Relaxed surfaces of SrCa2ZnBe2Si3 (Cmcm)

Miller indices refer to the conventional cell with roughly a = 12.0 Å, b = 6.9 Å, c = 8.4 Å. A slab's termination, or an adsorbate's site, needn't be the most stable one. Unless it was free, the lattice is the bulk crystal's, which may come from another functional.

A (001) slab (16 Be, 16 Ca, 24 Si, 8 Sr and 8 Zn atoms), relaxed in LDA:
72
Lattice="6.8997 0 0 0.0275 11.9665 0 0 0 32.2669" pbc="T T F"
Sr 0.175 11.962 7.89
Ca 0.112 3.996 8.17
Ca 0.096 7.955 8.188
Si 5.62 1.999 9.636
Be 4.596 3.99 9.734
Zn 4.542 7.99 9.733
Si 5.781 10.031 9.703
Be 4.602 11.958 9.702
Si 5.796 5.917 9.764
Zn 1.248 1.986 9.867
Si 2.367 4.068 9.944
Be 1.195 5.988 9.916
Be 1.213 9.957 9.881
Si 2.412 11.851 9.943
Si 2.21 7.993 10.016
Sr 6.859 0.002 11.918
Ca 3.492 1.983 11.897
Sr 3.509 5.989 11.94
Ca 3.48 9.971 11.936
Ca 6.9 3.989 11.952
Ca 6.892 7.983 11.98
Be 2.309 0.003 14
Si 4.526 0.09 14.039
Si 1.117 1.937 14.017
Be 5.752 2.004 14.025
Zn 2.308 3.974 14.002
Si 4.727 3.964 14.036
Be 5.784 5.983 14.038
Si 1.091 6.065 14.023
Be 2.312 7.992 14.016
Si 1.276 9.956 14.029
Zn 5.769 9.971 14.041
Si 4.591 7.927 14.055
Sr 0.007 0.01 16.144
Ca 3.456 1.995 16.12
Ca 6.907 3.989 16.147
Sr 3.457 5.974 16.123
Ca 0.03 7.969 16.147
Ca 3.461 9.981 16.12
Be 4.579 0.001 18.229
Si 5.636 2.02 18.231
Si 2.346 4.047 18.25
Be 4.611 3.979 18.242
Si 5.837 5.893 18.228
Si 2.215 7.994 18.238
Zn 4.622 7.978 18.226
Si 5.8 10.023 18.212
Si 2.4 11.884 18.244
Zn 1.156 2.009 18.265
Be 1.155 5.98 18.267
Be 1.179 9.958 18.251
Ca 3.463 1.994 20.315
Sr 3.504 5.981 20.349
Ca 6.911 7.979 20.331
Ca 3.498 9.967 20.287
Sr 6.882 11.961 20.327
Ca 6.871 4 20.37
Si 1.097 1.915 22.323
Si 1.079 6.099 22.324
Si 1.281 9.957 22.251
Zn 2.215 3.998 22.4
Be 2.278 7.993 22.386
Be 2.296 11.962 22.351
Si 4.568 0.066 22.503
Be 5.767 1.993 22.532
Zn 5.849 9.959 22.534
Si 4.744 3.984 22.631
Be 5.789 5.992 22.565
Si 4.61 7.918 22.564
Ca 3.352 1.987 24.096
Ca 3.395 9.995 24.079
Sr 3.316 5.987 24.377

A (001) slab (8 Be, 8 Ca, 12 Si, 4 Sr and 4 Zn atoms), relaxed in LDA with the first 18 atoms held:
36
Lattice="6.8997 0 0 3.4361 5.9832 0 0 0 30.1585" pbc="T T F"
Sr 0 0 11.917
Ca 3.437 1.99 11.917
Ca 6.899 3.994 11.917
Be 4.587 0.001 14.025
Si 2.375 0.086 14.025
Si 5.777 1.939 14.025
Be 8.051 2.006 14.025
Zn 4.596 3.98 14.025
Si 9.079 3.967 14.025
Sr 0 0 16.133
Ca 3.437 1.99 16.133
Ca 6.899 3.994 16.133
Si 1.257 2.017 18.242
Zn 5.74 2.003 18.242
Be 2.285 3.977 18.242
Si 4.558 4.045 18.242
Si 7.961 5.897 18.242
Be 5.749 5.983 18.242
Sr 3.438 5.979 7.625
Ca 3.46 1.986 7.931
Ca 6.89 3.972 7.931
Be 2.293 3.981 9.743
Si 4.547 4.064 9.747
Be 5.741 5.978 9.743
Si 1.251 1.992 9.752
Zn 5.749 1.989 9.765
Si 7.985 5.89 9.752
Ca 3.441 2.009 20.397
Ca 6.88 4 20.397
Sr 3.446 5.966 20.393
Si 2.373 0.102 22.389
Si 5.777 1.94 22.352
Si 9.066 3.977 22.389
Be 4.595 0.011 22.481
Be 8.037 2.004 22.481
Zn 4.584 4.001 22.55

A (011) slab (16 Be, 16 Ca, 24 Si, 8 Sr and 8 Zn atoms), relaxed in LDA:
72
Lattice="10.905 0 0 0 11.9427 0 0 0 24.3678" pbc="T T F"
Sr 9.709 5.971 7.848
Si 7.448 3.856 7.9
Zn 2.052 5.971 7.895
Si 7.448 8.087 7.9
Si 7.531 0 7.972
Be 1.793 1.975 7.998
Be 1.793 9.967 7.998
Sr 4.431 0 8.134
Ca 9.671 1.982 8.108
Ca 9.671 9.96 8.108
Ca 4.414 3.96 8.342
Ca 4.414 7.983 8.342
Si 1.301 0 8.433
Si 1.228 3.896 8.543
Si 1.228 8.047 8.543
Zn 6.68 5.971 8.579
Be 6.69 1.964 8.653
Be 6.69 9.979 8.653
Zn 10.653 0 10.289
Be 10.64 3.991 10.292
Be 10.64 7.952 10.292
Si 5.182 2.071 10.385
Si 5.182 9.872 10.385
Si 5.144 5.971 10.451
Sr 7.602 0 10.906
Ca 2.151 2.007 10.904
Ca 7.622 3.972 10.856
Sr 2.128 5.971 10.907
Ca 7.622 7.971 10.856
Ca 2.151 9.936 10.904
Si 9.992 5.971 11.101
Zn 4.466 0 11.347
Si 9.995 2.105 11.268
Be 4.49 3.963 11.32
Be 4.49 7.98 11.32
Si 9.995 9.838 11.268
Be 8.607 2.009 13.048
Zn 8.63 5.971 13.021
Be 8.607 9.934 13.048
Si 3.101 3.867 13.1
Si 3.101 8.076 13.1
Si 3.105 0 13.267
Sr 0.064 0 13.461
Ca 5.474 1.999 13.511
Ca 0.041 3.965 13.464
Sr 5.494 5.971 13.462
Ca 0.041 7.978 13.464
Ca 5.474 9.943 13.511
Si 7.953 0 13.917
Si 7.914 3.901 13.983
Si 7.914 8.042 13.983
Be 2.457 1.981 14.076
Zn 2.444 5.971 14.079
Be 2.457 9.962 14.076
Be 6.406 4.008 15.715
Be 6.406 7.935 15.715
Zn 6.416 0 15.789
Si 0.964 2.075 15.825
Si 0.964 9.867 15.825
Si 0.891 5.971 15.935
Ca 8.682 2.011 16.026
Ca 8.682 9.931 16.026
Sr 8.665 5.971 16.234
Ca 3.426 3.989 16.26
Ca 3.426 7.954 16.26
Be 0.398 3.996 16.37
Si 5.565 5.971 16.396
Be 0.398 7.947 16.37
Zn 0.14 0 16.472
Sr 3.388 0 16.519
Si 5.649 2.116 16.468
Si 5.649 9.827 16.468

A (312) slab (16 Be, 16 Ca, 24 Si, 8 Sr and 8 Zn atoms), relaxed in LDA:
72
Lattice="10.8963 0 0 -0.0174 11.9665 0 0 0 24.4168" pbc="T T F"
Si 4.261 0.091 7.899
Sr 6.425 5.921 7.865
Zn 9.542 1.973 7.961
Si 4.134 3.943 8.005
Be 9.537 5.975 7.983
Si 4.207 7.893 7.974
Be 9.397 9.945 8.033
Ca 6.386 2.009 8.134
Ca 6.366 9.995 8.092
Sr 1.1 11.929 8.145
Ca 1.179 3.996 8.387
Si 8.967 7.95 8.389
Ca 1.151 7.957 8.386
Si 8.892 4.062 8.575
Zn 3.405 9.966 8.64
Si 8.792 11.862 8.602
Be 3.391 1.991 8.664
Be 3.424 5.946 8.681
Be 7.365 0.008 10.323
Be 7.378 3.968 10.318
Zn 7.345 7.964 10.253
Si 1.877 1.901 10.394
Si 1.969 6.05 10.413
Si 1.789 9.956 10.499
Ca 4.355 3.989 10.887
Sr 9.764 5.977 10.933
Ca 4.347 7.954 10.912
Ca 9.753 9.974 10.947
Sr 4.303 11.959 10.904
Ca 9.779 1.975 10.959
Si 6.791 2.012 11.161
Si 6.673 5.888 11.263
Si 6.705 10.016 11.273
Zn 1.219 3.952 11.369
Be 1.216 7.991 11.362
Be 1.165 11.95 11.363
Zn 5.325 2.017 13.047
Be 5.362 5.985 13.054
Si 10.719 7.919 13.144
Be 5.312 9.945 13.054
Si 10.768 0.081 13.154
Si 10.65 3.957 13.256
Ca 2.19 1.98 13.529
Ca 7.662 3.994 13.458
Sr 2.224 5.976 13.512
Ca 7.671 7.961 13.47
Ca 2.18 9.982 13.504
Sr 7.659 11.958 13.484
Si 4.738 7.979 13.917
Si 4.668 4.068 14.023
Si 4.558 11.885 14.004
Be 10.063 2.001 14.098
Be 10.076 5.961 14.094
Zn 10.079 9.971 14.164
Be 3.121 0.023 15.736
Si 8.549 1.907 15.842
Be 3.154 3.978 15.753
Si 8.632 6.074 15.815
Zn 3.123 7.969 15.776
Ca 5.365 1.973 16.029
Ca 5.376 9.979 16.031
Si 8.456 9.986 16.028
Ca 0.159 3.96 16.283
Sr 5.428 6.006 16.272
Ca 0.161 7.94 16.325
Si 2.41 2.026 16.412
Be 8.027 7.991 16.384
Si 2.32 10.043 16.442
Be 7.887 11.961 16.434
Zn 7.899 3.996 16.456
Si 2.283 5.878 16.518
Sr 0.12 0.048 16.552

A (010) slab (16 Be, 16 Ca, 24 Si, 8 Sr and 8 Zn atoms), relaxed in LDA:
72
Lattice="8.4335 0 0 0 11.9427 0 0 0 30.3987" pbc="T T F"
Zn 6.325 0 7.922
Be 6.325 4.008 8.067
Be 6.325 7.935 8.067
Si 6.325 5.971 8.73
Si 6.325 2.096 8.878
Si 6.325 9.847 8.878
Sr 0.136 0 9.96
Sr 4.081 0 9.96
Ca 0.077 3.998 10.078
Ca 4.14 3.998 10.078
Ca 0.077 7.945 10.078
Ca 4.14 7.945 10.078
Be 6.325 1.979 11.144
Zn 6.325 5.971 11.126
Be 6.325 9.964 11.144
Si 2.108 2.107 11.167
Si 2.108 5.971 11.165
Si 2.108 9.836 11.167
Si 6.325 0 12.19
Si 6.325 3.87 12.315
Be 2.108 3.982 12.348
Be 2.108 7.961 12.348
Si 6.325 8.073 12.315
Zn 2.108 0 12.368
Ca 0.002 2 13.466
Ca 4.214 2 13.466
Sr 0.02 5.971 13.462
Sr 4.197 5.971 13.462
Ca 0.002 9.943 13.466
Ca 4.214 9.943 13.466
Zn 6.325 0 14.564
Si 2.108 3.878 14.616
Be 6.325 3.967 14.591
Be 6.325 7.976 14.591
Si 2.108 8.065 14.616
Si 2.108 0 14.724
Si 6.325 5.971 15.675
Be 2.108 2.004 15.808
Si 6.325 2.094 15.783
Zn 2.108 5.971 15.835
Si 6.325 9.849 15.783
Be 2.108 9.938 15.808
Sr 4.236 0 16.936
Sr 8.414 0 16.936
Ca 4.219 3.971 16.933
Ca 8.431 3.971 16.933
Ca 4.219 7.971 16.933
Ca 8.431 7.971 16.933
Zn 6.325 5.971 18.031
Be 6.325 1.99 18.05
Si 2.108 2.101 18.084
Si 2.108 9.841 18.084
Be 6.325 9.953 18.05
Si 2.108 5.971 18.209
Si 6.325 0 19.234
Si 6.325 3.864 19.232
Si 6.325 8.079 19.232
Zn 2.108 0 19.273
Be 2.108 3.993 19.255
Be 2.108 7.95 19.255
Ca 4.294 1.973 20.321
Ca 8.356 1.973 20.321
Ca 4.294 9.969 20.321
Ca 8.356 9.969 20.321
Sr 4.353 5.971 20.439
Sr 8.297 5.971 20.439
Si 2.108 3.875 21.521
Si 2.108 8.067 21.521
Si 2.108 0 21.669
Be 2.108 1.964 22.332
Be 2.108 9.979 22.332
Zn 2.108 5.971 22.476

A (334) slab (32 Be, 32 Ca, 48 Si, 16 Sr and 16 Zn atoms), relaxed in LDA:
144
Lattice="6.8997 0 0 0.055 34.8266 0 0 0 25.667" pbc="T T F"
Sr 0.013 8.284 7.574
Sr 0.194 25.59 7.572
Si 1.365 22.73 7.744
Si 5.661 28.65 7.725
Si 1.083 34.455 7.714
Si 5.795 5.484 7.755
Ca 6.781 31.401 7.834
Ca 0.103 2.414 7.871
Si 1.16 11.29 7.877
Ca 0.103 14.027 7.887
Si 5.87 16.934 7.891
Ca 6.834 19.752 7.902
Zn 6.002 22.549 8.005
Zn 1.04 28.444 7.986
Be 0.922 5.119 8.063
Be 5.984 10.995 8.086
Be 5.999 34.061 8.103
Be 0.999 16.647 8.158
Sr 3.465 1.006 9.039
Zn 4.676 3.942 9.142
Be 2.286 9.769 9.149
Si 4.485 9.81 9.067
Sr 3.479 18.429 9.078
Be 4.74 27.119 9.104
Zn 2.263 32.928 9.129
Si 2.28 3.982 9.223
Ca 3.491 6.825 9.173
Ca 3.461 12.624 9.232
Be 4.71 15.535 9.228
Si 2.488 15.559 9.202
Be 2.242 21.325 9.199
Ca 3.478 24.207 9.214
Si 2.521 27.106 9.238
Ca 3.519 30.012 9.239
Si 4.51 21.336 9.277
Si 4.647 32.926 9.287
Si 5.878 25.736 10.464
Be 1.175 2.566 10.636
Si 1.277 8.332 10.558
Zn 5.766 8.363 10.554
Si 5.686 14.143 10.643
Si 1.091 19.993 10.592
Be 1.239 25.763 10.576
Si 1.135 31.477 10.635
Be 5.759 31.553 10.648
Si 5.847 2.466 10.659
Ca 6.908 5.505 10.711
Zn 1.214 14.173 10.675
Be 5.76 19.992 10.661
Ca 0.093 22.893 10.744
Ca 0.077 34.499 10.731
Sr 0.066 11.265 10.78
Ca 6.883 17.09 10.777
Sr 6.904 28.651 10.756
Si 2.371 1.251 12.017
Be 2.294 7.006 12.018
Zn 4.692 24.417 12.028
Be 4.633 1.166 12.058
Sr 3.489 4.112 12.096
Si 4.566 7.015 12.097
Ca 3.474 9.918 12.108
Be 4.634 12.779 12.123
Ca 3.5 15.72 12.147
Zn 2.309 18.58 12.097
Si 4.709 18.625 12.127
Sr 3.464 21.523 12.134
Si 2.273 24.486 12.08
Ca 3.491 27.329 12.101
Be 2.333 30.186 12.08
Si 4.544 30.285 12.07
Ca 3.498 33.131 12.107
Si 2.428 12.761 12.208
Ca 6.89 2.742 13.52
Si 1.063 5.701 13.459
Be 5.757 5.682 13.544
Sr 0.082 31.765 13.533
Si 5.736 34.663 13.54
Ca 0.017 8.544 13.559
Si 5.825 11.446 13.57
Be 1.198 11.455 13.649
Sr 6.902 14.35 13.571
Be 5.758 17.295 13.609
Ca 0.048 20.157 13.56
Si 5.902 23.003 13.597
Be 1.213 23.102 13.587
Ca 0.055 25.959 13.566
Si 1.273 28.803 13.587
Zn 5.754 28.871 13.639
Zn 1.238 34.708 13.57
Si 1.12 17.21 13.65
Ca 3.507 1.372 14.89
Sr 3.426 7.196 14.887
Ca 3.469 18.789 14.936
Sr 3.542 24.637 14.911
Ca 3.453 30.395 14.923
Zn 2.277 4.289 14.992
Si 4.704 4.319 15.024
Ca 3.483 12.957 14.956
Be 2.316 15.896 15.031
Si 4.544 15.995 15.008
Be 4.687 21.735 15.019
Si 2.411 21.811 15.032
Be 4.686 33.296 15.006
Si 2.214 10.13 15.109
Zn 4.625 10.099 15.113
Be 2.307 27.525 15.091
Si 2.456 33.295 15.075
Si 4.568 27.552 15.203
Be 5.681 2.926 16.439
Ca 0.03 5.838 16.435
Si 1.211 14.48 16.444
Si 5.799 20.362 16.38
Ca 6.926 23.276 16.428
Si 1.025 26.182 16.429
Si 5.936 31.952 16.39
Si 1.003 2.902 16.465
Be 1.205 8.693 16.518
Ca 6.9 11.637 16.494
Zn 5.715 14.52 16.525
Zn 1.283 20.36 16.538
Ca 0.068 29.082 16.453
Be 1.305 31.963 16.468
Sr 0.012 0.032 16.589
Si 5.905 8.652 16.6
Sr 6.926 17.455 16.627
Be 5.706 26.169 16.563
Be 2.492 1.815 17.509
Be 4.407 7.467 17.581
Be 2.569 13.343 17.604
Be 4.447 19.227 17.564
Zn 2.506 24.845 17.681
Zn 4.443 30.739 17.662
Si 4.521 1.528 17.776
Ca 3.388 4.435 17.78
Si 2.331 7.171 17.79
Ca 3.388 16.047 17.796
Ca 3.665 21.888 17.833
Ca 3.612 33.536 17.765
Si 4.596 12.978 17.912
Si 4.785 24.639 17.942
Si 2.181 30.558 17.923
Si 2.463 18.833 17.953
Sr 3.478 10.177 18.093
Sr 3.352 27.699 18.095

A (101) slab (12 Be, 12 Ca, 18 Si, 6 Sr and 6 Zn atoms), relaxed in LDA:
54
Lattice="6.9134 0 0 0 14.6202 0 0 0 25.7334" pbc="T T F"
Si 2.221 0.893 7.922
Zn 4.22 1.933 7.859
Ca 3.341 12.869 8.358
Ca 0.114 5.377 8.52
Be 1.312 2.717 8.831
Si 5.947 2.892 9.019
Si 4.576 10.138 8.996
Be 2.485 10.349 9.184
Sr 6.748 14.589 9.243
Sr 3.54 7.341 9.382
Si 2.439 4.382 9.88
Si 0.999 11.676 9.905
Be 4.687 4.458 9.963
Be 5.684 11.759 9.987
Ca 6.87 9 10.623
Ca 3.448 1.597 10.687
Zn 2.248 13.448 11.031
Zn 1.215 6.128 11.091
Si 5.741 6.153 11.084
Si 4.64 13.385 11.12
Ca 0.026 3.243 11.755
Ca 3.477 10.576 11.852
Be 5.733 0.428 12.25
Si 1.061 0.501 12.301
Si 2.361 7.817 12.308
Be 4.648 7.767 12.28
Sr 3.457 4.878 12.867
Sr 0 12.188 12.867
Si 4.553 1.939 13.425
Si 5.853 9.254 13.433
Be 2.266 1.988 13.453
Be 1.18 9.328 13.483
Ca 3.437 13.8 13.881
Ca 6.888 6.513 13.978
Si 1.173 3.602 14.649
Zn 5.699 3.628 14.643
Si 2.274 10.99 14.613
Zn 4.665 10.928 14.702
Ca 3.465 8.159 15.046
Ca 0.044 0.756 15.11
Be 1.23 12.617 15.746
Be 2.227 5.297 15.771
Si 5.914 12.699 15.828
Si 4.475 5.373 15.853
Sr 3.374 2.415 16.352
Sr 0.166 9.787 16.491
Be 4.428 14.026 16.549
Si 0.967 6.863 16.714
Si 2.338 14.238 16.737
Be 5.601 7.038 16.903
Ca 6.799 4.378 17.213
Ca 3.573 11.507 17.375
Si 4.692 8.862 17.811
Zn 2.693 7.823 17.874

A (112) slab (12 Be, 12 Ca, 18 Si, 6 Sr and 6 Zn atoms), relaxed in LDA:
54
Lattice="6.8997 0 0 0.0275 14.6396 0 0 0 25.7395" pbc="T T F"
Be 0.782 2.915 7.975
Si 5.822 3.879 7.974
Ca 6.797 6.562 8.361
Ca 3.569 14.101 8.534
Be 4.782 2.114 8.834
Si 2.511 2.076 8.87
Si 1.321 9.421 8.853
Zn 5.939 9.239 9.073
Sr 3.348 4.936 9.186
Sr 0.141 12.197 9.386
Si 5.715 0.427 10.007
Zn 1.183 0.458 9.957
Si 4.477 7.72 10.027
Be 2.223 7.751 9.969
Ca 6.891 3.288 10.686
Ca 3.445 10.501 10.654
Be 5.722 6.075 11.039
Si 1.066 6.179 11.054
Si 2.433 13.292 11.13
Be 4.671 13.379 11.104
Ca 3.489 1.643 11.741
Ca 0.034 8.937 11.857
Zn 2.291 4.461 12.229
Si 5.821 11.819 12.22
Si 4.668 4.462 12.254
Be 1.209 11.747 12.288
Sr 0 0 12.87
Sr 3.464 7.32 12.87
Si 1.106 2.821 13.519
Be 5.719 2.893 13.451
Si 2.259 10.178 13.485
Zn 4.636 10.178 13.51
Ca 6.893 5.703 13.882
Ca 3.438 12.997 13.998
Be 2.256 1.26 14.636
Si 4.494 1.348 14.609
Si 5.861 8.461 14.686
Be 1.205 8.565 14.701
Ca 3.482 4.139 15.085
Ca 0.036 11.352 15.053
Si 2.45 6.919 15.712
Si 1.212 14.213 15.732
Be 4.704 6.889 15.771
Zn 5.745 14.182 15.783
Sr 6.786 2.442 16.353
Sr 3.579 9.703 16.553
Zn 0.989 5.401 16.666
Si 5.607 5.218 16.887
Be 2.146 12.525 16.906
Si 4.416 12.564 16.87
Ca 3.359 0.539 17.206
Ca 0.131 8.077 17.378
Si 1.105 10.76 17.765
Be 6.146 11.724 17.764
